Relaxed structures: Fm-3m KBr(100) on Cmc21 K2S3(010)

5 cells of KBr(100) on 2 of K2S3(010), with [031] along [10-1]; the film is strained by +0.4% and −0.6% in the plane and +0.3% along its normal. The learned potential PET-MAD placed the film on the substrate, for up to three pairs of terminations. DFT then relaxed up to 6 Å on each side of the interface, with the rest of the substrate held and the rest of the film rigid, and the same atoms of each slab alone.

The interface (30 Br, 62 K and 48 S atoms), relaxed in r2SCAN+rVV10:
140
Lattice="7.2722 7.3464 0 -7.2722 7.3464 0 0 0 50.4" pbc="T T F"
K -0.013 7.215 6.726
K -0.013 14.561 6.726
K -3.645 9.565 6.878
K 3.628 9.565 6.878
S -1.967 4.864 7.334
S 1.964 4.879 7.326
S -1.967 12.21 7.334
S 1.964 12.225 7.326
S -3.634 6.049 7.761
S 3.638 6.049 7.761
S -0.003 2.369 8.678
S -0.003 9.716 8.678
S -5.597 8.538 9.124
S -1.683 8.544 9.12
S 1.675 8.538 9.124
S 5.589 8.544 9.12
K 0.001 5.654 9.721
K 0.001 13 9.721
K -3.641 3.748 9.995
K 3.631 3.748 9.995
K -3.636 7.356 11.463
K 3.636 7.356 11.463
K 0 2.042 11.762
K 0 9.389 11.762
S -1.663 4.859 12.311
S 1.663 4.859 12.311
S -1.664 12.205 12.311
S 1.664 12.205 12.311
S 0 6.037 12.761
S 0 13.383 12.761
S -3.636 9.71 13.632
S 3.636 9.71 13.632
S -5.3 8.532 14.082
S -1.973 8.532 14.082
S 1.973 8.532 14.082
S 5.3 8.532 14.082
K -3.636 5.715 14.631
K 3.636 5.715 14.631
K 0 3.683 14.931
K 0 11.029 14.931
K 0 0.01 16.398
K 0 7.356 16.398
K -3.636 9.389 16.698
K 3.636 9.389 16.698
S -1.973 4.859 17.246
S 1.973 4.859 17.246
S -1.973 12.205 17.246
S 1.973 12.205 17.246
S -3.636 6.037 17.697
S 3.636 6.037 17.697
S 0 2.363 18.568
S 0 9.71 18.568
S -5.609 8.532 19.018
S -1.664 8.532 19.018
S 1.663 8.532 19.018
S 5.609 8.532 19.018
K 0 5.715 19.567
K 0 13.062 19.567
K -3.635 3.706 19.837
K 3.636 3.705 19.861
K -3.663 7.388 21.362
K 3.656 7.482 21.43
K 0.042 1.995 21.641
K 0.004 9.311 21.639
S -1.651 4.862 22.14
S 1.699 4.943 22.182
S -1.717 12.223 22.202
S 1.629 12.16 22.157
S -0.012 6.087 22.604
S -0.015 13.378 22.621
S -3.684 9.662 23.612
S 3.657 9.726 23.764
S -2.024 8.423 23.939
S 5.372 8.562 24.046
S -5.34 8.475 24.093
S 1.971 8.542 24.172
K -3.692 5.652 24.433
K 3.633 5.845 24.549
K 0.076 3.723 24.573
K -0.082 10.906 24.602
K -3.419 8.118 26.848
K -0.35 1.38 26.993
Br -1.838 4.757 27.049
K 2.728 10.222 27.036
Br 1.147 13.137 27.013
Br 2.327 3.646 27.181
K 0.892 6.523 27.313
Br 4.005 7.404 27.53
Br -0.434 9.329 27.494
K -1.874 12.029 27.684
Br -0.392 1.724 30.405
K -1.875 4.714 30.398
Br -3.335 7.703 30.375
K 1.11 13.483 30.443
K 2.447 3.276 30.501
Br 2.53 10.563 30.495
Br 1.01 6.204 30.572
K -0.408 9.127 30.638
K 3.95 7.659 30.652
Br -1.859 12.065 30.729
K -0.412 1.774 33.82
Br 2.497 3.243 33.82
Br -1.866 4.713 33.82
K 1.042 6.182 33.82
K -3.321 7.651 33.82
Br 3.951 7.651 33.82
Br -0.412 9.12 33.82
K 2.497 10.59 33.82
K -1.866 12.059 33.82
Br 1.042 13.528 33.82
Br -0.412 1.774 37.102
K 2.497 3.243 37.102
K -1.866 4.713 37.102
Br 1.042 6.182 37.102
Br -3.321 7.651 37.102
K 3.951 7.651 37.102
K -0.412 9.12 37.102
Br 2.497 10.59 37.102
Br -1.866 12.059 37.102
K 1.042 13.528 37.102
K -0.4 1.783 40.389
Br 2.493 3.243 40.379
Br -1.87 4.713 40.379
K 1.054 6.19 40.389
K -3.309 7.66 40.389
Br 3.948 7.651 40.379
Br -0.416 9.12 40.379
K 2.509 10.598 40.389
K -1.855 12.068 40.389
Br 1.039 13.528 40.379
K 2.498 3.244 43.649
K -1.865 4.713 43.649
K 3.953 7.652 43.649
K -0.411 9.121 43.649
K 1.044 13.529 43.649
Br -0.411 1.774 43.665
Br 1.043 6.181 43.665
Br -3.32 7.651 43.665
Br 2.498 10.589 43.665
Br -1.866 12.059 43.665

The strained slab of Fm-3m KBr(100) alone (30 Br and 30 K atoms), relaxed in r2SCAN+rVV10:
60
Lattice="7.2722 7.3464 0 -7.2722 7.3464 0 0 0 30.24" pbc="T T F"
Br 2.499 3.248 6.927
Br -1.869 4.72 6.92
K 1.045 6.183 6.946
Br 3.948 7.665 6.92
Br -0.41 9.123 6.92
K 2.489 10.6 6.945
Br 1.04 13.535 6.922
K -0.412 1.785 6.951
K -3.32 7.651 6.951
K -1.867 12.063 6.976
Br -0.416 1.783 10.209
K 2.498 3.243 10.192
K -1.867 4.714 10.196
Br 1.042 6.185 10.204
Br -3.32 7.653 10.208
K 3.949 7.66 10.197
K -0.412 9.122 10.194
Br 2.491 10.601 10.204
Br -1.871 12.065 10.213
K 1.04 13.537 10.192
K -0.417 1.773 13.476
Br 2.492 3.243 13.476
Br -1.871 4.712 13.476
K 1.038 6.181 13.476
K -3.326 7.651 13.476
Br 3.947 7.651 13.476
Br -0.417 9.12 13.476
K 2.492 10.589 13.476
K -1.871 12.058 13.476
Br 1.038 13.528 13.476
Br -0.417 1.773 16.758
K 2.492 3.243 16.758
K -1.871 4.712 16.758
Br 1.038 6.181 16.758
Br -3.326 7.651 16.758
K 3.947 7.651 16.758
K -0.417 9.12 16.758
Br 2.492 10.589 16.758
Br -1.871 12.058 16.758
K 1.038 13.528 16.758
K -0.405 1.782 20.044
Br 2.488 3.243 20.034
Br -1.875 4.712 20.034
K 1.05 6.19 20.044
K -3.314 7.659 20.044
Br 3.943 7.651 20.034
Br -0.421 9.12 20.034
K 2.504 10.598 20.044
K -1.859 12.067 20.044
Br 1.034 13.528 20.034
Br -0.416 1.773 23.32
K 2.493 3.243 23.304
K -1.87 4.713 23.304
Br 1.038 6.181 23.32
Br -3.325 7.65 23.32
K 3.948 7.651 23.304
K -0.415 9.12 23.304
Br 2.493 10.589 23.32
Br -1.87 12.058 23.32
K 1.039 13.528 23.304

The interface (30 Br, 62 K and 48 S atoms), relaxed in r2SCAN+rVV10:
140
Lattice="7.2722 7.3464 0 -7.2722 7.3464 0 0 0 51.2" pbc="T T F"
S 0.013 2.17 6.682
S 0.013 9.516 6.682
S -5.562 8.439 7.213
S 1.71 8.439 7.213
S -1.707 8.47 7.193
S 5.565 8.47 7.193
K -0.006 5.798 7.492
K -0.006 13.145 7.492
K -3.651 10.74 8.111
K 3.621 10.74 8.111
K -3.632 7.344 9.531
K 3.641 7.344 9.531
K 0.001 2.008 9.734
K 0.001 9.354 9.734
S -1.681 4.847 10.173
S 1.674 4.85 10.175
S -1.681 12.193 10.173
S 1.674 12.197 10.175
S -0.006 6.008 10.637
S -0.006 13.354 10.637
S -3.638 9.714 11.588
S 3.635 9.714 11.588
S -5.3 8.532 12.038
S -1.973 8.532 12.038
S 1.973 8.532 12.038
S 5.3 8.532 12.038
K -3.636 5.715 12.587
K 3.636 5.715 12.587
K 0 3.683 12.887
K 0 11.029 12.887
K 0 0.01 14.354
K 0 7.356 14.354
K -3.636 9.389 14.654
K 3.636 9.389 14.654
S -1.973 4.859 15.202
S 1.973 4.859 15.202
S -1.973 12.205 15.202
S 1.973 12.205 15.202
S -3.636 6.037 15.653
S 3.636 6.037 15.653
S 0 2.363 16.523
S 0 9.71 16.523
S -5.609 8.532 16.974
S -1.664 8.532 16.974
S 1.663 8.532 16.974
S 5.609 8.532 16.974
K 0 5.715 17.523
K 0 13.062 17.523
K -3.636 3.683 17.822
K 3.636 3.683 17.822
K -3.636 7.356 19.29
K 3.636 7.356 19.29
K 0 2.042 19.59
K 0 9.389 19.59
S -1.663 4.859 20.138
S 1.663 4.859 20.138
S -1.664 12.205 20.138
S 1.664 12.205 20.138
S 0 6.051 20.578
S -0.001 13.392 20.587
S -3.627 9.691 21.596
S 3.621 9.676 21.569
S -1.941 8.541 22.046
S 1.942 8.491 21.98
S 5.301 8.515 22.015
S -5.297 8.518 22.059
K -3.636 5.705 22.431
K 3.624 5.72 22.387
K 0.028 3.684 22.627
K 0.083 11.046 22.732
K -0.063 7.139 24.338
K 7.265 7.348 24.376
S -1.928 4.598 24.826
K 3.457 9.329 24.756
K -3.521 9.571 24.782
S -1.9 12.262 24.858
S 1.926 4.792 24.979
S 2.021 12.325 25.074
S -3.413 5.904 25.444
S 3.624 5.93 25.365
Br 0.562 9.134 26.886
Br 5.043 8.367 27.706
K -0.711 12.416 27.786
K -3.711 4.047 27.919
K 0.632 2.565 28.124
K 2.217 6.474 28.079
Br -5.383 6.993 28.242
Br -3.552 10.867 28.218
K -2.298 7.993 28.262
Br -0.758 5.33 28.409
K 5.059 8.192 31.195
Br 3.51 11.116 31.279
Br -0.79 12.551 31.263
Br 0.642 2.34 31.423
K 3.567 3.768 31.405
K -5.195 6.748 31.407
Br 2.146 6.748 31.358
K 0.652 9.635 31.413
K -0.809 5.242 31.5
Br -2.233 8.184 31.461
K 0.651 2.31 34.657
K -3.712 3.779 34.657
Br 3.56 3.779 34.657
Br -0.803 5.248 34.657
Br -5.166 6.718 34.657
K 2.106 6.718 34.657
K -2.257 8.187 34.657
Br 5.015 8.187 34.657
Br 0.651 9.656 34.657
K -0.803 12.595 34.657
Br 0.651 2.31 37.939
Br -3.712 3.779 37.939
K 3.56 3.779 37.939
K -0.803 5.248 37.939
K -5.166 6.718 37.939
Br 2.106 6.718 37.939
Br -2.257 8.187 37.939
K 5.015 8.187 37.939
K 0.651 9.656 37.939
Br -0.803 12.595 37.939
K 0.663 2.318 41.225
K -3.7 3.788 41.225
Br 3.556 3.779 41.215
Br -0.807 5.248 41.215
Br -5.17 6.718 41.215
K 2.118 6.726 41.225
K -2.246 8.195 41.225
Br 5.011 8.187 41.215
Br 0.648 9.656 41.215
K -0.791 12.603 41.225
Br 0.652 2.309 44.502
Br -3.711 3.779 44.502
K 3.561 3.78 44.485
K -0.802 5.249 44.485
K -5.165 6.718 44.485
Br 2.106 6.717 44.502
Br -2.257 8.187 44.502
K 5.016 8.188 44.485
K 0.653 9.657 44.485
Br -0.802 12.594 44.502
